Relaxed crystal structures

Li4SrN2 (I41/amd), relaxed in HSE06:
{"group": "I4_1/amd", "origin": 1, "cell": {"a": 3.783, "c": 26.768}, "sites": [["Sr", "4a", 0, 0, 0], ["Li", "8e", 0, 0, 0.4278], ["Li", "8e", 0, 0, 0.104], ["N", "8e", 0, 0, 0.1818]]}

Sr2NbN3 (C2/c), relaxed in HSE06:
{"group": "C2/c", "cell": {"a": 6.018, "b": 11.219, "c": 12.548, "beta": 87.59}, "sites": [["Sr", "8f", 0.7571, 0.7012, 0.3586], ["Sr", "8f", 0.7708, 0.3843, 0.4227], ["Nb", "8f", 0.7338, 0.5016, 0.1632], ["N", "8f", 0.6675, 0.6613, 0.1248], ["N", "8f", 0.7904, 0.4071, 0.0416], ["N", "4e", 0, 0.5023, 0.25], ["N", "4e", 0, 0.9148, 0.25]]}

Sr5NbN5 (Pbcm), relaxed in HSE06:
{"group": "Pbcm", "cell": {"a": 6.637, "b": 18.105, "c": 7.079}, "sites": [["Sr", "4c", 0.5462, 0.25, 0], ["Sr", "4d", 0.0856, 0.234, 0.25], ["Sr", "8e", 0.8761, 0.0841, -0.0035], ["Sr", "4d", 0.4272, 0.0774, 0.25], ["Nb", "4d", 0.312, 0.0964, 0.75], ["N", "4d", 0.7351, 0.1788, 0.25], ["N", "4d", 0.1327, 0.0126, 0.75], ["N", "4d", 0.5954, 0.0684, 0.75], ["N", "8e", 0.236, 0.1548, 0.5262]]}

Sr5NbN5 (Pbcm), relaxed in HSE06:
{"group": "Pbcm", "cell": {"a": 6.441, "b": 18.414, "c": 7.229}, "sites": [["Sr", "4a", 0, 0, 0], ["Sr", "4d", 0.4818, 0.015, 0.25], ["Sr", "8e", 0.3281, 0.1668, 0.0001], ["Sr", "4d", 0.833, 0.1683, 0.25], ["Nb", "4d", 0.7482, 0.1459, 0.75], ["N", "4d", 0.1628, 0.0862, 0.25], ["N", "4d", 0.5639, 0.2282, 0.75], ["N", "4d", 0.0445, 0.1692, 0.75], ["N", "8e", 0.6641, 0.0878, 0.5309]]}

Sr5NbN5 (Pbcm), relaxed in HSE06:
{"group": "Pbcm", "cell": {"a": 6.442, "b": 17.858, "c": 7.275}, "sites": [["Sr", "4c", 0.4617, 0.25, 0], ["Sr", "4d", 0.9973, 0.235, 0.25], ["Sr", "8e", 0.7947, 0.0758, 0.006], ["Sr", "4d", 0.3176, 0.0804, 0.25], ["Nb", "4d", 0.2244, 0.0932, 0.75], ["N", "4d", 0.6449, 0.1764, 0.25], ["N", "4d", 0.0286, 0.0114, 0.75], ["N", "4d", 0.506, 0.0531, 0.75], ["N", "8e", 0.1508, 0.1539, 0.5326]]}
